Relaxed structures from a DFT study of these cases:
- interstitial Cl in Ni2Si (Pnma)
- Cl on Si's site in Ni2Si (Pnma)
- Cl on Ni's site in Ni2Si (Pnma)

They can include metastable forms and reference structures, such as a clean host or a free molecule. Learned potentials proposed many of the starting structures, and made any amorphous part.

A periodic cell (ClNi128Si64), relaxed in r2SCAN:
193
Lattice="0 0 -14.0234 -9.8574 -7.398 -7.0117 -9.8574 7.398 7.0117" pbc="T T T"
Ni -10.632 -6.456 -17.859
Ni -8.969 -4.614 -17.105
Si -11.23 -4.594 -16.675
Si -6.37 -4.616 -16.733
Ni -12.513 -2.759 -16.092
Ni -7.607 -2.757 -16.079
Ni -14.987 -2.787 -15.503
Ni -5.169 -2.838 -15.496
Ni -10.04 -6.463 -15.442
Ni -10.06 -2.768 -15.445
Si -8.815 -4.615 -14.818
Si -4.116 -0.96 -14.838
Si -13.754 -0.924 -14.818
Si -8.821 -0.92 -14.829
Ni -1.945 -0.961 -14.462
Ni -11.493 -4.61 -14.437
Ni -6.551 -4.633 -14.439
Ni -16.183 -0.907 -14.391
Ni -11.489 -0.922 -14.436
Ni -6.54 -0.931 -14.443
Ni -13.172 -2.775 -13.611
Ni -8.23 -2.77 -13.608
Si -10.899 -6.472 -13.278
Si -15.794 -2.796 -13.201
Si -10.9 -2.765 -13.213
Si -5.96 -2.79 -13.224
Si -1.522 1.114 -12.878
Ni -9.665 -4.617 -12.584
Ni -9.647 -0.922 -12.585
Ni -14.526 -0.954 -12.516
Ni -4.747 -0.956 -12.523
Ni -12.135 -4.595 -11.991
Ni -7.193 -4.628 -11.972
Ni -12.094 -0.92 -11.954
Ni -7.198 -0.927 -11.975
Ni -16.991 -0.933 -11.943
Ni -2.274 -0.901 -11.888
Si -13.345 -2.763 -11.314
Si -8.423 -2.752 -11.337
Si -18.223 0.919 -11.288
Si -13.344 0.92 -11.305
Si -8.444 0.914 -11.333
Si -3.54 0.945 -11.294
Ni -10.794 -6.476 -11.048
Ni -5.792 0.902 -10.952
Ni -15.621 -2.787 -10.918
Ni -10.703 -2.762 -10.932
Ni -5.778 -2.778 -10.943
Ni -15.623 0.93 -10.917
Ni -10.715 0.915 -10.931
Ni -8.981 -4.553 -10.133
Ni -13.936 -0.926 -10.072
Ni -9.023 -0.924 -10.097
Ni -4.098 -0.927 -10.075
Ni -9.08 2.733 -10.122
Ni -13.941 2.761 -10.091
Ni -4.061 2.786 -10.076
Si -11.329 -4.605 -9.759
Si -6.363 -4.614 -9.732
Si -16.214 -0.926 -9.699
Si -11.29 -0.928 -9.696
Si -6.369 -0.928 -9.73
Si -1.366 -0.945 -9.713
Si -6.292 2.721 -9.728
Si -11.32 2.771 -9.711
Ni -7.606 4.472 -9.21
Ni -12.531 -2.775 -9.052
Ni -7.596 -2.754 -9.06
Ni -12.531 0.916 -9.051
Ni -7.612 0.926 -9.085
Ni -2.647 0.918 -9.073
Ni -12.554 4.609 -9.062
Ni -17.43 0.947 -9.026
Ni -10.064 -6.267 -8.824
Ni -14.993 -2.759 -8.451
Ni -5.13 -2.755 -8.473
Ni -10.074 0.92 -8.456
Ni -5.133 0.92 -8.475
Ni -10.067 4.652 -8.459
Ni -10.07 -2.789 -8.447
Ni -14.987 0.913 -8.441
Si -8.768 -4.628 -7.816
Si -13.744 -0.925 -7.793
Si -8.835 -0.93 -7.815
Si -3.888 -0.922 -7.811
Si -13.751 2.75 -7.806
Si -8.837 2.784 -7.83
Si -3.903 2.773 -7.809
Ni -1.62 -0.937 -7.451
Ni -11.512 -4.631 -7.416
Ni -6.477 -4.593 -7.442
Ni -16.4 -0.925 -7.418
Ni -11.468 -0.931 -7.414
Ni -6.562 -0.916 -7.448
Ni -11.476 2.778 -7.431
Ni -6.547 2.767 -7.446
Ni -13.167 -2.767 -6.577
Ni -8.239 -2.778 -6.593
Ni -18.095 0.937 -6.572
Ni -13.153 0.916 -6.575
Ni -8.246 0.931 -6.61
Ni -3.314 0.925 -6.605
Ni -13.238 4.593 -6.581
Ni -8.203 4.631 -6.607
Si -15.812 -2.773 -6.215
Si -10.878 -2.784 -6.194
Si -5.964 -2.75 -6.217
Si -15.827 0.922 -6.212
Si -10.879 0.93 -6.208
Si -5.971 0.925 -6.23
Si -10.946 4.628 -6.207
Ni -9.647 -4.652 -5.564
Ni -9.641 -0.92 -5.567
Ni -4.728 -0.913 -5.583
Ni -14.585 2.755 -5.551
Ni -9.644 2.789 -5.576
Ni -4.722 2.759 -5.572
Ni -14.582 -0.92 -5.549
Ni -9.65 6.267 -5.2
Ni -7.161 -4.609 -4.962
Ni -17.067 -0.918 -4.95
Ni -7.184 -0.916 -4.972
Ni -2.284 -0.947 -4.997
Ni -12.119 2.754 -4.963
Ni -7.183 2.775 -4.971
Ni -12.102 -0.926 -4.939
Ni -12.109 -4.472 -4.814
Si -8.395 -2.771 -4.313
Si -13.423 -2.721 -4.295
Si -18.348 0.945 -4.31
Si -13.345 0.928 -4.294
Si -8.425 0.928 -4.327
Si -3.501 0.926 -4.325
Si -13.352 4.614 -4.292
Si -8.385 4.605 -4.265
Ni -5.779 0.926 -3.951
Ni -15.654 -2.786 -3.947
Ni -5.773 -2.761 -3.933
Ni -10.635 -2.733 -3.902
Ni -15.616 0.927 -3.949
Ni -10.692 0.924 -3.926
Ni -10.734 4.553 -3.891
Ni -13.923 -0.902 -3.071
Ni -9 -0.915 -3.093
Ni -4.092 -0.93 -3.107
Ni -13.937 2.778 -3.081
Ni -9.011 2.762 -3.091
Ni -4.094 2.787 -3.105
Ni -8.921 6.476 -2.976
Si -16.174 -0.945 -2.73
Si -11.27 -0.914 -2.69
Si -6.371 -0.92 -2.718
Si -1.491 -0.919 -2.735
Si -11.292 2.752 -2.686
Si -6.369 2.763 -2.709
Ni -17.441 0.901 -2.135
Ni -7.62 0.92 -2.069
Ni -2.724 0.933 -2.08
Ni -12.522 4.628 -2.051
Ni -12.517 0.927 -2.048
Ni -7.579 4.595 -2.032
Ni -14.968 0.956 -1.5
Ni -5.189 0.954 -1.507
Ni -10.068 0.922 -1.438
Ni -10.049 4.617 -1.44
Si -18.193 -1.114 -1.145
Si -13.755 2.79 -0.799
Si -8.815 2.765 -0.81
Si -3.921 2.796 -0.823
Si -8.815 6.472 -0.745
Ni -11.485 2.77 -0.416
Ni -6.543 2.775 -0.412
Cl 0 0 0
Ni -13.175 0.931 0.42
Ni -8.226 0.922 0.412
Ni -3.532 0.907 0.367
Ni -17.77 0.961 0.438
Ni -13.164 4.633 0.415
Ni -8.221 4.61 0.413
Si -10.894 0.92 0.806
Si -5.961 0.924 0.795
Si -15.599 0.96 0.815
Si -10.9 4.615 0.794
Ni -9.655 2.768 1.422
Ni -9.675 6.463 1.419
Ni -14.546 2.838 1.473
Ni -4.728 2.787 1.48
Ni -12.108 2.757 2.056
Ni -7.202 2.759 2.068
Si -13.345 4.616 2.71
Si -8.485 4.594 2.651
Ni -10.745 4.614 3.082
Ni -9.083 6.456 3.835

A periodic cell (ClNi128Si64), relaxed in r2SCAN:
193
Lattice="0 0 -14.0234 -9.8574 -7.398 -7.0117 -9.8574 7.398 7.0117" pbc="T T T"
Ni -10.709 -6.445 -17.936
Ni -9.023 -4.607 -17.094
Si -11.295 -4.609 -16.725
Si -6.359 -4.625 -16.73
Ni -7.611 -2.789 -16.068
Ni -12.512 -2.748 -16.11
Ni -10.049 -6.46 -15.482
Ni -14.928 -2.896 -15.535
Ni -10.06 -2.774 -15.469
Ni -5.165 -2.768 -15.478
Si -13.644 -0.925 -14.854
Si -8.823 -4.613 -14.816
Si -8.831 -0.925 -14.818
Si -3.956 -0.925 -14.826
Ni -15.966 -0.925 -14.68
Ni -1.723 -0.925 -14.481
Ni -11.454 -4.621 -14.442
Ni -6.542 -4.616 -14.446
Ni -11.425 -0.925 -14.422
Ni -6.555 -0.925 -14.435
Si -17.952 -0.925 -13.989
Ni -13.128 -2.783 -13.617
Ni -8.235 -2.765 -13.599
Si -15.815 -2.775 -13.272
Si -10.887 -6.47 -13.238
Si -10.87 -2.779 -13.208
Si -5.958 -2.768 -13.219
Ni -9.651 -4.629 -12.575
Ni -14.561 -0.925 -12.615
Ni -9.642 -0.925 -12.558
Ni -4.72 -0.925 -12.57
Ni -12.112 -4.624 -11.962
Ni -7.182 -4.576 -11.98
Ni -12.109 -0.925 -11.967
Ni -2.252 -0.925 -11.994
Ni -17.02 -0.925 -11.938
Ni -7.183 -0.925 -11.949
Si -13.368 -2.773 -11.342
Si -8.445 -2.758 -11.322
Si -13.368 0.924 -11.342
Si -8.445 0.908 -11.322
Si -3.488 0.92 -11.325
Si -18.272 0.94 -11.225
Ni -15.645 -2.781 -10.963
Ni -15.645 0.932 -10.963
Ni -10.721 -6.502 -10.93
Ni -10.714 -2.771 -10.923
Ni -5.76 -2.76 -10.935
Ni -10.714 0.922 -10.923
Ni -5.76 0.91 -10.935
Ni -9.013 -4.601 -10.113
Ni -13.949 -0.925 -10.129
Ni -9.041 -0.925 -10.085
Ni -4.064 -0.925 -10.1
Ni -13.951 2.766 -10.115
Ni -9.013 2.751 -10.113
Ni -4.082 2.754 -10.1
Si -1.437 -0.925 -9.772
Si -11.31 -4.611 -9.71
Si -6.367 -4.6 -9.724
Si -16.204 -0.925 -9.711
Si -11.312 -0.925 -9.708
Si -6.333 -0.925 -9.711
Si -11.31 2.761 -9.71
Si -6.367 2.751 -9.724
Ni -12.558 -2.765 -9.077
Ni -7.608 -2.748 -9.073
Ni -12.558 0.915 -9.077
Ni -7.608 0.899 -9.073
Ni -2.661 0.923 -9.066
Ni -12.585 4.599 -9.076
Ni -17.444 0.934 -9.049
Ni -7.577 4.567 -9.003
Ni -15.007 -2.778 -8.491
Ni -5.13 -2.761 -8.461
Ni -15.007 0.929 -8.491
Ni -5.13 0.912 -8.461
Ni -10.144 -6.189 -8.416
Ni -10.098 -2.746 -8.426
Ni -10.098 0.897 -8.426
Ni -10.144 4.34 -8.416
Si -8.773 -4.525 -7.839
Si -13.803 -0.925 -7.83
Si -8.818 -0.925 -7.808
Si -3.87 -0.925 -7.815
Si -8.773 2.676 -7.839
Si -13.814 2.772 -7.815
Si -3.855 2.754 -7.819
Ni -16.378 -0.925 -7.454
Ni -1.588 -0.925 -7.504
Ni -11.586 -4.558 -7.394
Ni -6.525 -4.593 -7.424
Ni -11.546 -0.925 -7.423
Ni -6.545 -0.925 -7.436
Ni -11.586 2.708 -7.394
Ni -6.525 2.743 -7.424
Ni -13.228 -2.761 -6.586
Ni -8.218 -2.744 -6.573
Ni -18.086 0.942 -6.61
Ni -13.228 0.912 -6.586
Ni -8.218 0.895 -6.573
Ni -3.305 0.932 -6.599
Ni -13.183 4.617 -6.597
Ni -8.294 4.394 -6.467
Si -10.898 -6.448 -6.186
Si -15.809 -2.782 -6.233
Si -5.947 -2.768 -6.204
Si -10.963 -2.74 -6.187
Si -15.809 0.932 -6.233
Si -10.963 0.89 -6.187
Si -5.947 0.918 -6.204
Si -10.898 4.599 -6.186
Ni -9.668 -0.925 -5.565
Ni -4.729 -0.925 -5.591
Ni -14.589 2.779 -5.554
Ni -4.717 2.786 -5.579
Ni -9.705 -4.519 -5.529
Ni -14.593 -0.925 -5.545
Ni -9.705 2.669 -5.529
Ni -9.669 6.473 -5.384
Ni -17.051 -0.925 -5.086
Ni -2.292 -0.925 -5.134
Ni -7.189 -0.925 -4.965
Ni -12.141 -4.604 -4.927
Ni -7.187 -4.585 -4.932
Ni -12.147 -0.925 -4.912
Ni -7.187 2.735 -4.932
Ni -12.141 2.754 -4.927
Si -13.405 -2.764 -4.286
Si -8.435 -2.765 -4.297
Si -13.405 0.914 -4.286
Si -8.435 0.915 -4.297
Si -3.51 0.925 -4.323
Si -18.262 0.994 -4.348
Si -13.346 4.629 -4.313
Si -8.415 4.609 -4.213
Ni -15.679 -2.796 -3.943
Ni -10.704 -2.754 -3.918
Ni -5.785 -2.769 -3.923
Ni -15.679 0.947 -3.943
Ni -10.704 0.905 -3.918
Ni -5.785 0.919 -3.923
Ni -10.709 4.595 -3.913
Ni -14.064 -0.925 -3.053
Ni -8.986 -0.925 -3.082
Ni -4.182 -0.925 -3.119
Ni -13.94 2.795 -3.089
Ni -9.023 2.757 -3.071
Ni -4.094 2.782 -3.104
Si -1.861 -0.925 -2.956
Ni -9.01 6.473 -3.017
Si -16.37 -0.925 -2.856
Si -11.249 -0.925 -2.683
Si -6.439 -0.925 -2.703
Si -11.295 2.759 -2.701
Si -6.359 2.775 -2.707
Ni -12.512 0.899 -2.087
Ni -2.727 0.95 -2.064
Ni -12.518 4.625 -2.054
Ni -7.611 0.94 -2.044
Ni -17.434 0.981 -1.991
Ni -7.587 4.615 -2.037
Ni -5.165 0.918 -1.454
Ni -14.928 1.047 -1.512
Ni -10.049 4.61 -1.458
Ni -10.06 0.924 -1.446
Si -13.712 2.794 -0.808
Si -8.823 2.763 -0.792
Si -3.957 2.777 -0.803
Si -8.805 6.473 -0.782
Ni -11.454 2.772 -0.419
Ni -6.542 2.766 -0.423
Ni -13.128 0.933 0.406
Ni -8.235 0.915 0.425
Ni -3.326 0.932 0.415
Ni -13.162 4.617 0.412
Ni -8.229 4.607 0.402
Ni -18.151 1.154 0.545
Si -15.815 0.926 0.751
Si -10.87 0.929 0.816
Si -5.958 0.919 0.805
Si -10.887 4.621 0.785
Ni -14.574 2.762 1.432
Ni -9.651 2.779 1.449
Ni -9.67 6.473 1.379
Ni -4.732 2.769 1.458
Ni -7.182 2.726 2.043
Ni -12.112 2.775 2.061
Si -13.367 4.623 2.689
Si -8.404 4.554 2.664
Ni -10.721 4.652 3.094
Ni -8.844 6.473 3.672
Cl -9.601 6.473 5.583

A periodic cell (ClNi128Si63), relaxed in r2SCAN:
192
Lattice="0 0 -14.0234 -9.8574 -7.398 -7.0117 -9.8574 7.398 7.0117" pbc="T T T"
Ni -10.698 -6.475 -17.942
Ni -9.012 -4.626 -17.111
Si -11.283 -4.625 -16.718
Si -6.401 -4.633 -16.733
Ni -12.528 -2.774 -16.078
Ni -7.62 -2.774 -16.07
Ni -10.059 -6.465 -15.463
Ni -14.991 -2.774 -15.466
Ni -10.073 -2.774 -15.459
Ni -5.153 -2.774 -15.476
Si -8.821 -4.622 -14.826
Si -13.752 -0.925 -14.823
Si -8.821 -0.926 -14.826
Si -3.9 -0.927 -14.822
Ni -11.482 -4.626 -14.436
Ni -6.546 -4.623 -14.447
Ni -16.405 -0.926 -14.444
Ni -11.482 -0.923 -14.436
Ni -6.546 -0.925 -14.447
Ni -1.627 -0.922 -14.442
Ni -13.162 -2.774 -13.599
Ni -8.234 -2.774 -13.599
Si -10.915 -6.472 -13.204
Si -15.822 -2.774 -13.224
Si -10.891 -2.774 -13.214
Si -5.959 -2.774 -13.228
Ni -9.643 -4.628 -12.583
Ni -14.577 -0.927 -12.574
Ni -9.643 -0.92 -12.583
Ni -4.717 -0.928 -12.579
Ni -12.11 -4.623 -11.954
Ni -7.18 -4.622 -11.966
Ni -17.045 -0.934 -11.971
Ni -12.11 -0.925 -11.954
Ni -7.18 -0.926 -11.966
Ni -2.259 -0.916 -11.97
Si -13.35 -2.774 -11.316
Si -8.425 -2.774 -11.321
Si -18.282 0.925 -11.325
Si -13.383 0.911 -11.303
Si -8.417 0.929 -11.331
Si -3.493 0.928 -11.317
Ni -10.678 -6.46 -10.922
Ni -15.619 -2.774 -10.946
Ni -10.696 -2.774 -10.932
Ni -5.769 -2.774 -10.947
Ni -15.653 0.916 -10.939
Ni -10.678 0.912 -10.922
Ni -5.768 0.922 -10.939
Ni -9.01 -4.625 -10.1
Ni -13.946 -0.932 -10.091
Ni -9.01 -0.924 -10.1
Ni -4.087 -0.921 -10.105
Ni -13.996 2.766 -10.072
Ni -8.991 2.776 -10.092
Ni -4.087 2.777 -10.093
Si -11.283 -4.623 -9.706
Si -6.359 -4.622 -9.721
Si -16.218 -0.931 -9.719
Si -11.283 -0.925 -9.706
Si -6.359 -0.927 -9.721
Si -1.428 -0.931 -9.722
Si -11.265 2.764 -9.696
Si -6.361 2.772 -9.715
Ni -12.528 -2.774 -9.067
Ni -7.604 -2.774 -9.076
Ni -17.464 0.912 -9.069
Ni -12.533 0.924 -9.069
Ni -7.599 0.919 -9.071
Ni -2.673 0.926 -9.073
Ni -12.546 4.624 -9.083
Ni -7.594 4.624 -9.062
Ni -14.994 -2.774 -8.462
Ni -5.142 -2.774 -8.489
Ni -14.997 0.922 -8.465
Ni -5.137 0.928 -8.462
Ni -10.067 4.624 -8.453
Ni -10.065 -6.471 -8.446
Ni -10.065 -2.774 -8.449
Ni -10.065 0.922 -8.446
Si -8.817 -4.62 -7.813
Si -13.754 -0.924 -7.811
Si -8.817 -0.928 -7.813
Si -3.895 -0.913 -7.822
Si -13.757 2.776 -7.81
Si -8.821 2.774 -7.809
Si -3.894 2.774 -7.811
Si -8.821 6.474 -7.809
Ni -1.609 -0.901 -7.452
Ni -11.483 -4.621 -7.426
Ni -6.542 -4.624 -7.437
Ni -16.394 -0.919 -7.435
Ni -11.483 -0.928 -7.426
Ni -6.542 -0.925 -7.437
Ni -11.485 2.771 -7.43
Ni -6.548 2.775 -7.433
Ni -13.17 -2.774 -6.589
Ni -8.213 -2.774 -6.593
Ni -18.057 0.937 -6.607
Ni -13.164 0.926 -6.593
Ni -8.235 0.924 -6.593
Ni -3.318 0.927 -6.584
Ni -13.165 4.624 -6.598
Ni -8.24 4.624 -6.588
Si -10.893 -6.471 -6.203
Si -15.768 -2.774 -6.213
Si -10.895 -2.774 -6.203
Si -5.925 -2.774 -6.223
Si -15.801 0.925 -6.213
Si -10.893 0.922 -6.203
Si -5.964 0.93 -6.215
Si -10.892 4.624 -6.226
Ni -9.648 -4.619 -5.57
Ni -14.557 -0.918 -5.556
Ni -9.648 -0.929 -5.57
Ni -14.574 2.777 -5.567
Ni -9.652 2.772 -5.568
Ni -4.719 2.777 -5.562
Ni -9.652 6.476 -5.568
Ni -4.739 -0.9 -5.54
Ni -7.196 -4.63 -4.97
Ni -17.005 -0.925 -4.952
Ni -7.196 -0.918 -4.97
Ni -12.116 2.766 -4.958
Ni -7.188 2.783 -4.959
Ni -12.103 -4.622 -4.944
Ni -12.103 -0.926 -4.944
Ni -2.304 -0.863 -4.865
Si -13.346 -2.774 -4.301
Si -8.427 -2.774 -4.312
Si -18.274 0.92 -4.319
Si -13.35 0.922 -4.305
Si -8.425 0.925 -4.313
Si -3.526 0.939 -4.291
Si -13.353 4.624 -4.314
Si -8.439 4.624 -4.301
Ni -10.719 4.624 -3.964
Ni -15.619 -2.774 -3.921
Ni -10.695 -2.774 -3.917
Ni -5.848 -2.774 -3.92
Ni -15.625 0.928 -3.927
Ni -10.698 0.926 -3.918
Ni -5.796 0.934 -3.927
Ni -13.944 -0.927 -3.081
Ni -9.012 -0.922 -3.088
Ni -4.139 -0.917 -3.06
Ni -13.944 2.771 -3.093
Ni -9.005 2.764 -3.093
Ni -4.089 2.781 -3.08
Ni -9.005 6.483 -3.093
Si -16.218 -0.923 -2.703
Si -11.283 -0.923 -2.695
Si -6.401 -0.915 -2.71
Si -1.408 -0.915 -2.685
Si -11.285 2.781 -2.71
Si -6.361 2.78 -2.707
Ni -17.457 0.93 -2.059
Ni -12.53 0.924 -2.061
Ni -7.606 0.937 -2.058
Ni -2.675 0.925 -2.058
Ni -12.539 4.624 -2.07
Ni -7.587 4.624 -2.069
Ni -10.02 4.624 -1.605
Ni -5.139 0.927 -1.453
Ni -14.994 0.921 -1.45
Ni -10.059 0.916 -1.439
Si -13.752 2.763 -0.811
Si -8.836 2.801 -0.787
Si -3.897 2.774 -0.799
Si -8.836 6.446 -0.787
Ni -11.466 2.75 -0.441
Ni -6.536 2.769 -0.423
Ni -18.093 0.925 0.418
Ni -13.175 0.923 0.428
Ni -8.2 0.913 0.405
Ni -3.307 0.923 0.419
Ni -13.312 4.624 0.404
Ni -8.141 4.624 0.42
Si -15.821 0.919 0.796
Si -10.915 0.923 0.82
Si -5.943 0.924 0.799
Cl -11.058 4.624 0.95
Ni -14.597 2.749 1.472
Ni -9.589 2.682 1.467
Ni -4.7 2.767 1.456
Ni -9.589 6.566 1.467
Ni -12.161 2.713 2.146
Ni -7.147 2.774 2.06
Si -13.46 4.624 2.733
Si -8.398 4.624 2.702
Ni -10.685 4.624 3.145
Ni -8.991 6.471 3.931

A periodic cell (ClNi127Si64), relaxed in r2SCAN:
192
Lattice="0 0 -14.0234 -9.8574 -7.398 -7.0117 -9.8574 7.398 7.0117" pbc="T T T"
Ni -10.689 -6.47 -17.954
Ni -9.01 -4.623 -17.116
Si -11.279 -4.62 -16.733
Si -6.361 -4.627 -16.728
Ni -12.52 -2.774 -16.09
Ni -7.604 -2.774 -16.093
Ni -10.063 -6.465 -15.477
Ni -14.969 -2.774 -15.506
Ni -10.061 -2.774 -15.471
Ni -5.155 -2.774 -15.489
Si -8.809 -4.619 -14.836
Si -13.755 -0.921 -14.828
Si -8.809 -0.929 -14.836
Si -3.979 -0.902 -14.818
Ni -11.483 -4.614 -14.452
Ni -11.483 -0.934 -14.452
Ni -6.533 -4.63 -14.438
Ni -16.302 -0.92 -14.437
Ni -6.533 -0.918 -14.438
Ni -1.718 -0.88 -14.439
Ni -13.175 -2.774 -13.609
Ni -8.209 -2.774 -13.614
Si -10.881 -6.455 -13.247
Si -15.71 -2.774 -13.224
Si -10.899 -2.774 -13.226
Si -5.945 -2.774 -13.221
Ni -9.638 -4.601 -12.597
Ni -14.558 -0.905 -12.557
Ni -9.638 -0.948 -12.597
Ni -4.729 -0.9 -12.54
Ni -12.111 -4.601 -11.964
Ni -7.182 -4.616 -11.966
Ni -17.027 -0.915 -11.975
Ni -12.111 -0.947 -11.964
Ni -7.182 -0.933 -11.966
Ni -2.248 -0.916 -11.939
Si -13.37 -2.774 -11.317
Si -8.422 -2.774 -11.328
Si -18.279 0.921 -11.322
Si -13.356 0.904 -11.323
Si -8.401 0.914 -11.325
Si -3.514 0.937 -11.312
Ni -10.672 -6.392 -10.979
Ni -10.672 0.844 -10.979
Ni -15.651 -2.774 -10.932
Ni -10.689 -2.774 -10.941
Ni -5.759 -2.774 -10.941
Ni -15.631 0.925 -10.936
Ni -5.79 0.932 -10.935
Ni -9.003 -4.618 -10.1
Ni -13.963 -0.936 -10.089
Ni -9.003 -0.93 -10.1
Ni -4.071 -0.92 -10.089
Ni -9.044 2.735 -10.084
Ni -13.937 2.753 -10.117
Ni -4.098 2.779 -10.098
Si -11.375 2.634 -9.865
Si -11.272 -4.607 -9.7
Si -6.346 -4.615 -9.72
Si -16.24 -0.926 -9.716
Si -11.272 -0.942 -9.7
Si -6.346 -0.934 -9.72
Si -1.426 -0.901 -9.696
Si -6.382 2.778 -9.724
Ni -12.535 -2.774 -9.07
Ni -7.599 -2.774 -9.075
Ni -17.465 0.929 -9.072
Ni -12.547 0.875 -9.056
Ni -7.593 0.905 -9.073
Ni -2.67 0.942 -9.073
Ni -12.606 4.624 -9.144
Ni -7.609 4.624 -9.039
Ni -10.066 -2.774 -8.464
Ni -5.135 -2.774 -8.457
Ni -15.011 0.897 -8.462
Ni -5.128 0.906 -8.47
Ni -10.064 -6.533 -8.449
Ni -15.003 -2.774 -8.445
Ni -10.064 0.984 -8.449
Cl -10.66 4.624 -8.24
Si -8.845 -4.637 -7.817
Si -13.751 -0.939 -7.805
Si -8.845 -0.911 -7.817
Si -3.885 -0.925 -7.811
Si -13.836 2.751 -7.806
Si -8.672 2.755 -7.81
Si -3.897 2.771 -7.816
Si -8.672 6.492 -7.81
Ni -11.466 -4.632 -7.425
Ni -6.561 -4.616 -7.438
Ni -16.422 -0.93 -7.427
Ni -11.466 -0.917 -7.425
Ni -6.561 -0.932 -7.438
Ni -1.608 -0.918 -7.434
Ni -11.575 2.729 -7.428
Ni -6.444 2.77 -7.425
Ni -13.146 -2.774 -6.582
Ni -8.257 -2.774 -6.604
Ni -18.095 0.929 -6.595
Ni -13.19 0.907 -6.581
Ni -8.207 0.91 -6.585
Ni -3.303 0.926 -6.595
Ni -13.281 4.624 -6.584
Ni -8.096 4.624 -6.568
Si -10.895 -6.483 -6.206
Si -15.853 -2.774 -6.206
Si -10.877 -2.774 -6.212
Si -5.984 -2.774 -6.213
Si -15.819 0.913 -6.207
Si -10.895 0.935 -6.206
Si -5.944 0.908 -6.208
Si -11.054 4.624 -5.95
Ni -9.648 -4.631 -5.564
Ni -14.59 -0.944 -5.562
Ni -9.648 -0.918 -5.564
Ni -4.728 -0.937 -5.579
Ni -9.636 2.815 -5.62
Ni -9.636 6.433 -5.62
Ni -14.586 2.749 -5.528
Ni -4.701 2.754 -5.545
Ni -12.116 -4.625 -4.95
Ni -7.184 -4.62 -4.952
Ni -17.062 -0.939 -4.95
Ni -12.116 -0.924 -4.95
Ni -7.184 -0.929 -4.952
Ni -2.278 -0.903 -5.013
Ni -7.17 2.765 -4.963
Ni -12.106 2.765 -4.927
Si -13.361 -2.774 -4.302
Si -8.427 -2.774 -4.317
Si -18.258 0.935 -4.313
Si -13.371 0.912 -4.301
Si -8.422 0.929 -4.311
Si -3.499 0.945 -4.311
Si -13.345 4.624 -4.282
Si -8.417 4.624 -4.315
Ni -15.64 -2.774 -3.93
Ni -10.697 -2.774 -3.93
Ni -5.777 -2.774 -3.929
Ni -15.647 0.918 -3.924
Ni -10.689 0.921 -3.931
Ni -5.773 0.925 -3.924
Ni -10.676 4.624 -3.801
Ni -13.955 -0.929 -3.086
Ni -9.01 -0.926 -3.092
Ni -4.08 -0.904 -3.106
Ni -13.929 2.77 -3.077
Ni -9.004 2.773 -3.092
Ni -4.105 2.786 -3.078
Ni -9.004 6.475 -3.092
Si -1.518 -0.785 -2.854
Si -16.24 -0.929 -2.712
Si -11.279 -0.929 -2.71
Si -6.361 -0.922 -2.705
Si -11.283 2.751 -2.684
Si -6.382 2.776 -2.704
Ni -17.451 0.944 -2.061
Ni -12.527 0.907 -2.061
Ni -7.608 0.921 -2.06
Ni -2.69 0.975 -2.045
Ni -12.523 4.624 -2.036
Ni -7.611 4.624 -2.035
Ni -14.985 0.943 -1.458
Ni -10.063 0.917 -1.453
Ni -5.153 0.952 -1.451
Ni -10.053 4.624 -1.411
Si -13.743 2.775 -0.799
Si -8.831 2.771 -0.793
Si -3.894 2.789 -0.793
Si -8.831 6.476 -0.793
Ni -11.466 2.767 -0.423
Ni -6.565 2.78 -0.416
Ni -18.064 0.94 0.427
Ni -13.16 0.924 0.416
Ni -8.237 0.921 0.417
Ni -3.333 0.942 0.431
Ni -13.151 4.624 0.406
Ni -8.272 4.624 0.46
Si -15.801 0.942 0.803
Si -10.881 0.906 0.776
Si -5.962 0.937 0.804
Si -10.875 4.624 0.793
Ni -14.585 2.787 1.433
Ni -4.733 2.794 1.45
Ni -9.665 2.756 1.467
Ni -9.665 6.491 1.467
Ni -12.135 2.753 1.999
Ni -7.204 2.789 2.061
Si -13.381 4.624 2.656
Si -8.477 4.624 2.764
Ni -10.771 4.624 3.075
Ni -9.044 6.512 3.939
